Relaxed surfaces of Na2Ca2N (R-3m)

Miller indices refer to the conventional cell with roughly a = 3.6 Å, c = 76.1 Å. A slab's termination, or an adsorbate's site, needn't be the most stable one. Unless it was free, the lattice is the bulk crystal's, which may come from another functional.

A (0001) slab (4 Ca, 2 N and 4 Na atoms), relaxed in r2SCAN+rVV10 with the first 5 atoms held:
10
Lattice="3.6015 0 0 -1.8008 3.119 0 0 0 36.8557" pbc="T T F"
Na 0 0 13.477
Na 0 2.079 16.658
Na 1.801 1.04 19.839
Ca 0 0 23.322
N 0 2.079 24.564
Ca 0 0 7.573
N 0 2.079 8.756
Ca 1.801 1.04 10.061
Ca 1.801 1.04 25.804
Na 0 0 29.193

A (0001) slab (4 Ca, 2 N and 4 Na atoms), relaxed in r2SCAN+rVV10 with the first 5 atoms held:
10
Lattice="3.6015 0 0 -1.8008 3.119 0 0 0 36.9126" pbc="T T F"
Na 1.801 1.04 13.872
Ca 0 0 17.355
N 0 2.079 18.598
Ca 1.801 1.04 19.839
Na 0 0 23.379
Na 0 0 7.757
Na 0 2.079 10.787
Ca 0 2.079 26.859
N 1.801 1.04 28.162
Ca 0 0 29.347
